Relaxed surfaces of V4O7 (P-1)

Miller indices refer to the conventional cell with roughly a = 5.5 Å, b = 6.8 Å, c = 7.0 Å, alpha = 64.0°, beta = 70.7°, gamma = 75.5°. A slab's termination, or an adsorbate's site, needn't be the most stable one. Unless it was free, the lattice is the bulk crystal's, which may come from another functional.

A (120) slab (42 O and 24 V atoms, net moment 36 μB), relaxed in r2SCAN+U:
66
Lattice="6.9662 0 0 0.4381 11.5991 0 0 0 22.7624" pbc="T T F"
O 5.873 0.655 7.396
O 5.809 5.218 7.632
O 0.501 9.574 7.599
O 2.366 4.191 8.049
O 1.202 6.8 7.991
O 0.178 3.046 8.177
O 1.399 0.501 8.283
V 0.466 4.95 8.265
V 5.455 2.091 8.433
V 7.116 11.026 8.422
O 3.593 1.607 8.487
V 4.07 5.001 8.487
V 1.866 2.347 8.669
V 1.163 8.257 8.821
O 2.838 9.285 8.8
V 3.516 11.299 8.816
V 4.563 8.412 9.001
O 5.268 10.319 9.042
O 3.889 6.648 9.321
O 4.882 3.715 9.703
O 6.373 7.94 9.687
O 6.101 1.057 10.016
O 0.509 5.142 10.071
O 0.76 10.058 10.178
O 1.761 2.482 10.391
O 1.828 7.66 10.72
O 3.117 11.304 10.666
O 4.184 8.673 10.955
V 5.977 9.622 10.952
V 2.408 9.565 11.076
V 7.028 6.743 11.219
O 3.06 4.919 11.251
V 3.561 6.761 11.321
V 4.784 4.057 11.454
O 5.287 5.9 11.523
V 1.317 4.074 11.553
V 5.938 1.253 11.698
V 2.369 1.196 11.818
O 4.161 2.144 11.818
O 6.52 3.159 12.052
O 5.667 11.112 12.105
O 6.586 8.336 12.38
O 0.622 0.759 12.593
O 0.869 5.676 12.703
O 2.245 9.762 12.757
O 1.972 2.879 13.083
O 3.465 7.103 13.069
O 4.458 4.17 13.449
O 3.078 0.499 13.73
V 3.783 2.407 13.773
O 5.508 1.535 13.968
V 0.218 2.564 13.952
V 5.269 11.119 13.956
V 6.483 8.47 14.102
V 4.277 5.816 14.288
V 2.892 8.729 14.341
O 4.756 9.21 14.281
V 1.67 11.393 14.35
V 0.916 5.869 14.506
O 6.948 10.318 14.488
O 1.206 7.771 14.592
O 5.984 6.629 14.722
O 0.177 4.019 14.783
O 2.533 5.597 15.14
O 0.882 1.247 15.172
O 2.475 10.167 15.376

A (120) slab (42 O and 24 V atoms, net moment 36 μB), relaxed in r2SCAN+U:
66
Lattice="6.9662 0 0 0.4381 11.5991 0 0 0 22.7624" pbc="T T F"
O 5.872 0.72 6.182
O 0.51 9.623 6.309
O 5.764 5.264 6.371
O 1.184 6.816 6.68
O 2.262 4.187 6.755
O 7.031 3.027 6.938
O 1.424 0.534 6.983
V 0.392 5.008 6.976
O 3.634 1.692 7.124
V 7.11 11.053 7.16
V 5.458 2.079 7.32
V 4.001 4.939 7.286
V 1.834 2.371 7.371
V 1.154 8.274 7.515
O 2.833 9.321 7.517
V 3.535 11.318 7.511
V 4.554 8.405 7.685
O 5.261 10.334 7.716
O 3.88 6.664 8.016
O 6.364 7.977 8.349
O 4.867 3.681 8.368
O 6.034 1.051 8.72
O 0.484 5.203 8.785
O 0.756 10.087 8.888
O 1.796 2.489 9.092
O 1.811 7.685 9.405
O 3.129 11.324 9.353
O 4.19 8.682 9.644
V 5.976 9.621 9.63
V 2.414 9.566 9.764
O 3.045 4.936 9.893
V 7.01 6.755 9.904
V 3.573 6.745 9.996
V 4.832 4.041 10.263
V 1.345 4.086 10.274
O 5.285 5.96 10.267
V 2.412 1.189 10.538
V 5.968 1.215 10.558
O 4.202 2.084 10.57
O 6.624 3.115 10.801
O 5.654 11.095 10.8
O 6.605 8.345 11.059
O 0.621 0.694 11.271
O 0.853 5.612 11.424
O 2.26 9.765 11.45
O 2.004 2.828 11.827
O 3.435 7.102 11.774
O 4.469 4.144 12.258
O 3.091 0.469 12.436
V 3.804 2.386 12.519
O 5.55 1.489 12.656
V 0.262 2.591 12.693
V 5.264 11.082 12.676
V 6.487 8.456 12.787
V 4.267 5.837 12.98
V 2.896 8.692 13.016
O 4.758 9.197 12.976
V 1.692 11.353 13.062
V 0.918 5.866 13.217
O 6.956 10.298 13.19
O 1.201 7.771 13.278
O 5.985 6.637 13.417
O 0.194 4.009 13.565
O 0.908 1.219 13.866
O 2.528 5.618 13.864
O 2.488 10.134 14.081

A (120) slab with H added as an adsorbate (1 H, 42 O and 24 V atoms, net moment 37 μB), relaxed in r2SCAN+U with the first 21 atoms held:
67
Lattice="6.9662 0 0 0.4381 11.5991 0 0 0 22.7624" pbc="T T F"
O 5.872 0.72 6.182
O 0.51 9.623 6.309
O 5.764 5.264 6.371
O 1.184 6.816 6.68
O 2.262 4.187 6.755
O 7.031 3.027 6.938
O 1.424 0.534 6.983
V 0.392 5.008 6.976
O 3.634 1.692 7.124
V 7.11 11.053 7.16
V 5.458 2.079 7.32
V 4.001 4.939 7.286
V 1.834 2.371 7.371
V 1.154 8.274 7.515
O 2.833 9.321 7.517
V 3.535 11.318 7.511
V 4.554 8.405 7.685
O 5.261 10.334 7.716
O 3.88 6.664 8.016
O 6.364 7.977 8.349
O 4.867 3.681 8.368
O 6.047 1.052 8.713
O 0.426 5.208 8.794
O 0.759 10.088 8.889
O 1.799 2.488 9.088
O 1.794 7.686 9.402
O 3.13 11.322 9.354
O 4.187 8.678 9.642
V 5.981 9.625 9.631
O 3.056 4.942 9.839
V 2.412 9.573 9.778
V 7 6.756 9.93
V 3.526 6.744 9.958
V 4.852 4.029 10.26
V 1.343 4.098 10.275
V 2.424 1.196 10.532
O 5.251 5.994 10.485
V 5.993 1.213 10.56
O 4.222 2.08 10.556
O 6.638 3.118 10.805
O 5.667 11.102 10.793
O 6.664 8.378 11.062
O 0.638 0.695 11.27
O 0.873 5.61 11.378
O 2.268 9.781 11.465
O 3.3 7.159 11.725
O 2.019 2.836 11.819
O 4.485 4.11 12.236
O 3.104 0.475 12.422
V 3.824 2.371 12.507
O 5.571 1.493 12.66
V 0.286 2.615 12.71
V 4.417 5.922 12.653
V 5.271 11.092 12.675
V 6.537 8.514 12.791
O 4.781 9.216 12.942
V 2.902 8.705 13.038
V 1.72 11.371 13.075
V 0.867 5.912 13.213
O 6.974 10.347 13.218
O 5.999 6.704 13.341
O 1.216 7.832 13.394
O 0.263 3.998 13.635
O 0.943 1.246 13.875
O 2.812 5.692 13.93
O 2.534 10.175 14.096
H 2.921 5.04 14.627

A (120) slab with H added as an adsorbate (1 H, 42 O and 24 V atoms, net moment 37 μB), relaxed in r2SCAN+U with the first 21 atoms held:
67
Lattice="6.9662 0 0 0.4381 11.5991 0 0 0 22.7624" pbc="T T F"
O 5.872 0.72 6.182
O 0.51 9.623 6.309
O 5.764 5.264 6.371
O 1.184 6.816 6.68
O 2.262 4.187 6.755
O 7.031 3.027 6.938
O 1.424 0.534 6.983
V 0.392 5.008 6.976
O 3.634 1.692 7.124
V 7.11 11.053 7.16
V 5.458 2.079 7.32
V 4.001 4.939 7.286
V 1.834 2.371 7.371
V 1.154 8.274 7.515
O 2.833 9.321 7.517
V 3.535 11.318 7.511
V 4.554 8.405 7.685
O 5.261 10.334 7.716
O 3.88 6.664 8.016
O 6.364 7.977 8.349
O 4.867 3.681 8.368
O 6.047 1.044 8.718
O 0.496 5.184 8.806
O 0.755 10.09 8.888
O 1.802 2.463 9.08
O 1.808 7.683 9.406
O 3.121 11.329 9.359
O 4.195 8.691 9.646
V 5.976 9.633 9.64
V 2.413 9.567 9.774
O 3.04 4.943 9.933
V 6.996 6.77 9.904
V 3.574 6.765 10.026
V 1.339 4.081 10.233
O 5.29 5.979 10.231
V 4.832 4.054 10.266
V 2.408 1.193 10.549
V 5.954 1.249 10.529
O 4.202 2.085 10.566
O 6.593 3.146 10.728
O 5.681 11.116 10.805
O 6.62 8.355 11.065
O 0.61 0.782 11.371
O 0.826 5.639 11.476
O 2.262 9.752 11.453
O 2.016 2.882 11.772
O 3.431 7.12 11.775
O 4.517 4.162 12.272
O 3.077 0.494 12.438
V 3.813 2.417 12.509
O 5.527 1.504 12.701
V 0.295 2.484 12.656
V 5.264 11.12 12.684
V 6.479 8.494 12.794
O 4.763 9.246 12.949
V 4.217 5.832 13.047
V 2.902 8.716 13.048
V 0.885 5.951 13.167
O 6.968 10.336 13.217
V 1.695 11.399 13.159
O 1.196 7.795 13.337
O 5.96 6.708 13.41
O 0.349 4.085 13.832
O 2.567 5.638 13.92
O 0.991 1.215 14.037
O 2.514 10.134 14.128
H 0.914 3.86 14.582

A (120) slab with H added as an adsorbate (1 H, 42 O and 24 V atoms, net moment 37 μB), relaxed in r2SCAN+U with the first 21 atoms held:
67
Lattice="6.9662 0 0 0.4381 11.5991 0 0 0 22.7624" pbc="T T F"
O 5.872 0.72 6.182
O 0.51 9.623 6.309
O 5.764 5.264 6.371
O 1.184 6.816 6.68
O 2.262 4.187 6.755
O 7.031 3.027 6.938
O 1.424 0.534 6.983
V 0.392 5.008 6.976
O 3.634 1.692 7.124
V 7.11 11.053 7.16
V 5.458 2.079 7.32
V 4.001 4.939 7.286
V 1.834 2.371 7.371
V 1.154 8.274 7.515
O 2.833 9.321 7.517
V 3.535 11.318 7.511
V 4.554 8.405 7.685
O 5.261 10.334 7.716
O 3.88 6.664 8.016
O 6.364 7.977 8.349
O 4.867 3.681 8.368
O 6.044 1.05 8.726
O 0.472 5.198 8.77
O 0.756 10.088 8.893
O 1.799 2.484 9.09
O 1.819 7.679 9.398
O 3.119 11.33 9.363
O 4.193 8.68 9.649
V 5.98 9.627 9.642
V 2.415 9.563 9.782
O 3.044 4.941 9.877
V 7.005 6.759 9.918
V 3.569 6.737 9.962
V 4.839 4.049 10.246
O 5.276 5.974 10.239
V 1.328 4.102 10.271
V 5.954 1.245 10.536
V 2.406 1.195 10.555
O 4.199 2.087 10.571
O 6.598 3.131 10.741
O 5.68 11.11 10.803
O 6.635 8.368 11.079
O 0.616 0.77 11.38
O 0.848 5.615 11.383
O 2.269 9.73 11.464
O 2.029 2.87 11.82
O 3.431 7.083 11.792
O 4.515 4.176 12.249
O 3.082 0.487 12.449
V 3.817 2.411 12.515
O 5.529 1.491 12.699
V 0.31 2.457 12.673
V 5.257 11.104 12.686
V 6.479 8.486 12.799
V 4.257 5.861 12.95
O 4.756 9.237 12.959
V 2.884 8.674 13.064
V 0.936 5.879 13.228
O 6.97 10.317 13.211
V 1.701 11.375 13.162
O 5.855 6.669 13.326
O 1.163 7.761 13.415
O 0.363 4.047 13.902
O 2.871 5.672 13.94
O 0.98 1.184 14.051
O 2.512 10.109 14.132
H 0.794 3.75 14.712

A (120) slab with H added as an adsorbate (1 H, 42 O and 24 V atoms, net moment 37 μB), relaxed in r2SCAN+U with the first 21 atoms held:
67
Lattice="6.9662 0 0 0.4381 11.5991 0 0 0 22.7624" pbc="T T F"
O 5.872 0.72 6.182
O 0.51 9.623 6.309
O 5.764 5.264 6.371
O 1.184 6.816 6.68
O 2.262 4.187 6.755
O 7.031 3.027 6.938
O 1.424 0.534 6.983
V 0.392 5.008 6.976
O 3.634 1.692 7.124
V 7.11 11.053 7.16
V 5.458 2.079 7.32
V 4.001 4.939 7.286
V 1.834 2.371 7.371
V 1.154 8.274 7.515
O 2.833 9.321 7.517
V 3.535 11.318 7.511
V 4.554 8.405 7.685
O 5.261 10.334 7.716
O 3.88 6.664 8.016
O 6.364 7.977 8.349
O 4.867 3.681 8.368
O 6.026 1.051 8.723
O 0.486 5.213 8.781
O 0.764 10.093 8.887
O 1.785 2.496 9.091
O 1.819 7.692 9.407
O 3.121 11.324 9.352
O 4.177 8.682 9.645
V 2.412 9.565 9.749
V 5.997 9.591 9.669
O 3.039 4.933 9.883
V 7.006 6.788 9.946
V 3.584 6.729 9.967
V 4.829 4.037 10.254
V 1.331 4.102 10.275
O 5.278 5.946 10.255
V 2.4 1.19 10.522
V 5.926 1.19 10.549
O 4.192 2.08 10.564
O 6.617 3.109 10.808
O 5.655 11.09 10.813
O 6.595 8.332 11.052
O 0.613 0.7 11.282
O 0.864 5.618 11.442
O 2.272 9.781 11.464
O 1.997 2.83 11.818
O 3.467 7.081 11.786
O 4.459 4.116 12.248
O 3.064 0.446 12.407
V 3.783 2.38 12.51
O 5.532 1.474 12.668
V 0.254 2.596 12.672
V 5.246 11.094 12.725
V 6.461 8.449 12.902
V 2.896 8.604 12.886
V 4.283 5.789 13.009
V 1.64 11.413 12.998
O 4.687 9.272 13.107
V 0.908 5.86 13.249
O 6.992 10.427 13.213
O 1.235 7.794 13.411
O 5.994 6.494 13.475
O 0.201 3.983 13.577
O 0.971 1.24 13.873
O 2.531 5.589 13.874
O 2.417 10.126 14.217
H 1.697 9.805 14.772

A (120) slab with H added as an adsorbate (1 H, 42 O and 24 V atoms, net moment 37 μB), relaxed in r2SCAN+U with the first 21 atoms held:
67
Lattice="6.9662 0 0 0.4381 11.5991 0 0 0 22.7624" pbc="T T F"
O 5.872 0.72 6.182
O 0.51 9.623 6.309
O 5.764 5.264 6.371
O 1.184 6.816 6.68
O 2.262 4.187 6.755
O 7.031 3.027 6.938
O 1.424 0.534 6.983
V 0.392 5.008 6.976
O 3.634 1.692 7.124
V 7.11 11.053 7.16
V 5.458 2.079 7.32
V 4.001 4.939 7.286
V 1.834 2.371 7.371
V 1.154 8.274 7.515
O 2.833 9.321 7.517
V 3.535 11.318 7.511
V 4.554 8.405 7.685
O 5.261 10.334 7.716
O 3.88 6.664 8.016
O 6.364 7.977 8.349
O 4.867 3.681 8.368
O 6.085 0.99 8.636
O 0.485 5.217 8.79
O 0.771 10.062 8.9
O 1.781 2.505 9.096
O 1.815 7.687 9.422
O 3.123 11.322 9.356
O 4.182 8.677 9.644
V 5.97 9.62 9.639
V 2.419 9.572 9.744
O 3.038 4.945 9.895
V 7.012 6.759 9.902
V 3.584 6.73 9.964
V 4.825 4.042 10.263
V 1.332 4.09 10.279
O 5.289 5.971 10.252
V 2.395 1.209 10.543
V 5.929 1.204 10.531
O 4.166 2.134 10.583
O 6.627 3.169 10.834
O 5.608 11.026 10.834
O 6.584 8.342 11.092
O 0.686 0.713 11.354
O 0.868 5.645 11.447
O 2.278 9.761 11.476
O 2.014 2.86 11.842
O 3.464 7.069 11.789
O 4.478 4.16 12.272
O 3.084 0.493 12.47
V 3.802 2.398 12.529
O 5.549 1.512 12.735
V 0.258 2.579 12.652
V 5.255 11.093 12.671
V 6.473 8.459 12.809
V 2.927 8.566 12.913
V 4.281 5.806 13.034
V 1.766 11.188 12.967
O 4.731 9.19 13.085
V 0.921 5.871 13.229
O 6.943 10.32 13.198
O 1.196 7.815 13.343
O 6.003 6.631 13.445
O 0.243 4.001 13.548
O 2.544 5.666 13.908
O 0.914 1.218 14.002
O 2.487 10.161 14.066
H 0.183 1.047 14.606

A (120) slab with H added as an adsorbate (1 H, 42 O and 24 V atoms, net moment 37 μB), relaxed in r2SCAN+U with the first 21 atoms held:
67
Lattice="6.9662 0 0 0.4381 11.5991 0 0 0 22.7624" pbc="T T F"
O 5.872 0.72 6.182
O 0.51 9.623 6.309
O 5.764 5.264 6.371
O 1.184 6.816 6.68
O 2.262 4.187 6.755
O 7.031 3.027 6.938
O 1.424 0.534 6.983
V 0.392 5.008 6.976
O 3.634 1.692 7.124
V 7.11 11.053 7.16
V 5.458 2.079 7.32
V 4.001 4.939 7.286
V 1.834 2.371 7.371
V 1.154 8.274 7.515
O 2.833 9.321 7.517
V 3.535 11.318 7.511
V 4.554 8.405 7.685
O 5.261 10.334 7.716
O 3.88 6.664 8.016
O 6.364 7.977 8.349
O 4.867 3.681 8.368
O 6.043 1.04 8.716
O 0.489 5.179 8.761
O 0.758 10.088 8.897
O 1.794 2.497 9.092
O 1.814 7.709 9.402
O 3.116 11.328 9.357
O 4.182 8.695 9.641
V 5.97 9.626 9.634
V 2.412 9.57 9.753
O 3.057 4.934 9.871
V 7.026 6.76 9.949
V 3.589 6.728 9.968
O 5.292 5.963 10.205
V 4.843 4.049 10.251
V 1.341 4.125 10.273
V 2.402 1.212 10.536
V 5.962 1.219 10.546
O 4.208 2.083 10.571
O 6.624 3.123 10.801
O 5.636 11.109 10.794
O 6.569 8.39 11.102
O 0.606 0.714 11.283
O 0.862 5.678 11.367
O 2.26 9.779 11.48
O 2.001 2.844 11.825
O 3.466 7.095 11.752
O 4.475 4.157 12.238
O 3.051 0.497 12.416
V 3.801 2.428 12.511
O 5.536 1.503 12.705
V 0.252 2.598 12.671
V 5.224 11.108 12.667
V 6.454 8.496 12.815
V 2.896 8.537 12.921
V 1.762 11.161 12.982
V 4.257 5.819 13.072
O 4.705 9.256 13.066
O 6.93 10.385 13.192
V 0.885 5.901 13.283
O 5.961 6.72 13.447
O 1.178 7.897 13.37
O 0.204 3.977 13.579
O 0.919 1.219 13.975
O 2.667 5.763 13.988
O 2.489 10.19 14.094
H 0.221 1.058 14.62

A (120) slab with H added as an adsorbate (1 H, 42 O and 24 V atoms, net moment 37 μB), relaxed in r2SCAN+U with the first 21 atoms held:
67
Lattice="6.9662 0 0 0.4381 11.5991 0 0 0 22.7624" pbc="T T F"
O 5.872 0.72 6.182
O 0.51 9.623 6.309
O 5.764 5.264 6.371
O 1.184 6.816 6.68
O 2.262 4.187 6.755
O 7.031 3.027 6.938
O 1.424 0.534 6.983
V 0.392 5.008 6.976
O 3.634 1.692 7.124
V 7.11 11.053 7.16
V 5.458 2.079 7.32
V 4.001 4.939 7.286
V 1.834 2.371 7.371
V 1.154 8.274 7.515
O 2.833 9.321 7.517
V 3.535 11.318 7.511
V 4.554 8.405 7.685
O 5.261 10.334 7.716
O 3.88 6.664 8.016
O 6.364 7.977 8.349
O 4.867 3.681 8.368
O 6.013 1.068 8.743
O 0.459 5.191 8.791
O 0.727 10.106 8.878
O 1.784 2.504 9.091
O 3.192 11.403 9.35
O 1.778 7.638 9.405
O 4.205 8.662 9.647
V 5.978 9.614 9.638
V 2.446 9.616 9.685
O 3.034 4.933 9.872
V 7.014 6.752 9.908
V 3.546 6.748 9.963
V 1.341 4.093 10.277
V 4.829 4.054 10.261
O 5.273 5.963 10.297
V 2.41 1.215 10.528
V 5.948 1.229 10.554
O 4.193 2.109 10.581
O 6.623 3.117 10.816
O 5.67 11.088 10.835
O 6.592 8.346 11.111
O 0.629 0.718 11.261
O 0.861 5.622 11.443
O 2.259 9.896 11.607
O 3.415 7.106 11.745
O 2.013 2.849 11.841
O 4.475 4.15 12.264
O 3.11 0.475 12.476
V 3.805 2.396 12.53
O 5.556 1.494 12.657
V 0.275 2.59 12.689
V 5.261 11.086 12.692
V 6.483 8.451 12.825
V 4.293 5.858 12.933
V 2.874 8.688 12.869
V 1.681 11.331 12.963
O 4.737 9.179 13.131
V 0.943 5.861 13.235
O 6.959 10.307 13.219
O 6.012 6.626 13.424
O 1.22 7.81 13.392
O 0.22 4.004 13.576
O 0.932 1.184 13.815
O 2.561 5.631 13.849
O 2.461 10.165 14.282
H 1.755 9.843 14.854

A (120) slab with H added as an adsorbate (1 H, 42 O and 24 V atoms, net moment 37 μB), relaxed in r2SCAN+U with the first 21 atoms held:
67
Lattice="6.9662 0 0 0.4381 11.5991 0 0 0 22.7624" pbc="T T F"
O 5.872 0.72 6.182
O 0.51 9.623 6.309
O 5.764 5.264 6.371
O 1.184 6.816 6.68
O 2.262 4.187 6.755
O 7.031 3.027 6.938
O 1.424 0.534 6.983
V 0.392 5.008 6.976
O 3.634 1.692 7.124
V 7.11 11.053 7.16
V 5.458 2.079 7.32
V 4.001 4.939 7.286
V 1.834 2.371 7.371
V 1.154 8.274 7.515
O 2.833 9.321 7.517
V 3.535 11.318 7.511
V 4.554 8.405 7.685
O 5.261 10.334 7.716
O 3.88 6.664 8.016
O 6.364 7.977 8.349
O 4.867 3.681 8.368
O 6.078 0.989 8.639
O 0.478 5.216 8.791
O 0.771 10.064 8.903
O 1.773 2.504 9.096
O 1.811 7.685 9.424
O 3.126 11.323 9.352
O 4.189 8.675 9.641
V 5.971 9.623 9.641
V 2.422 9.572 9.75
O 3.034 4.946 9.891
V 7.012 6.758 9.903
V 3.579 6.733 9.955
V 4.817 4.042 10.262
V 1.326 4.089 10.282
O 5.285 5.969 10.275
V 2.387 1.201 10.53
V 5.905 1.209 10.536
O 4.143 2.136 10.575
O 6.619 3.169 10.839
O 5.597 11.02 10.846
O 6.586 8.344 11.1
O 0.675 0.703 11.326
O 0.873 5.645 11.446
O 2.314 9.763 11.469
O 1.997 2.854 11.846
O 3.456 7.09 11.777
O 4.463 4.15 12.272
O 3.078 0.451 12.483
V 3.787 2.389 12.525
O 5.535 1.504 12.69
V 0.241 2.6 12.666
V 5.263 11.093 12.687
V 6.486 8.463 12.813
V 2.927 8.598 12.901
V 4.29 5.822 12.993
V 1.664 11.425 13.01
O 4.739 9.198 13.13
V 0.929 5.868 13.236
O 6.982 10.317 13.187
O 6.011 6.634 13.432
O 1.208 7.83 13.38
O 0.217 4.022 13.561
O 0.917 1.208 13.904
O 2.55 5.665 13.886
O 2.451 10.112 14.219
H 1.736 9.782 14.775

A (120) slab (42 O and 24 V atoms, net moment 36 μB), relaxed in r2SCAN+U with the first 21 atoms held:
66
Lattice="6.9662 0 0 0.4381 11.5991 0 0 0 22.7624" pbc="T T F"
O 5.872 0.72 6.182
O 0.51 9.623 6.309
O 5.764 5.264 6.371
O 1.184 6.816 6.68
O 2.262 4.187 6.755
O 7.031 3.027 6.938
O 1.424 0.534 6.983
V 0.392 5.008 6.976
O 3.634 1.692 7.124
V 7.11 11.053 7.16
V 5.458 2.079 7.32
V 4.001 4.939 7.286
V 1.834 2.371 7.371
V 1.154 8.274 7.515
O 2.833 9.321 7.517
V 3.535 11.318 7.511
V 4.554 8.405 7.685
O 5.261 10.334 7.716
O 3.88 6.664 8.016
O 6.364 7.977 8.349
O 4.867 3.681 8.368
O 6.014 1.062 8.738
O 0.449 5.193 8.791
O 0.727 10.101 8.879
O 1.788 2.499 9.091
O 1.777 7.638 9.4
O 3.188 11.397 9.355
O 4.208 8.659 9.642
V 5.979 9.619 9.633
V 2.452 9.61 9.666
O 3.039 4.941 9.866
V 7.015 6.75 9.906
V 3.542 6.752 9.97
V 1.341 4.09 10.272
V 4.831 4.054 10.263
O 5.269 5.975 10.343
V 2.407 1.213 10.541
V 5.955 1.23 10.562
O 4.193 2.109 10.584
O 6.623 3.117 10.808
O 5.656 11.086 10.837
O 6.609 8.357 11.101
O 0.62 0.718 11.27
O 0.875 5.613 11.421
O 2.254 9.866 11.597
O 3.403 7.156 11.742
O 2.007 2.849 11.842
O 4.478 4.166 12.259
O 3.102 0.494 12.485
V 3.804 2.415 12.534
O 5.546 1.494 12.657
V 0.267 2.591 12.694
V 5.245 11.092 12.684
V 6.516 8.46 12.813
V 4.331 5.905 12.88
V 2.865 8.792 12.914
O 4.698 9.114 13.031
V 1.693 11.335 13.034
V 0.981 5.842 13.216
O 6.907 10.293 13.243
O 1.303 7.812 13.278
O 6.066 6.648 13.417
O 0.227 4.025 13.561
O 0.897 1.207 13.841
O 2.592 5.618 13.808
O 2.48 10.109 14.093
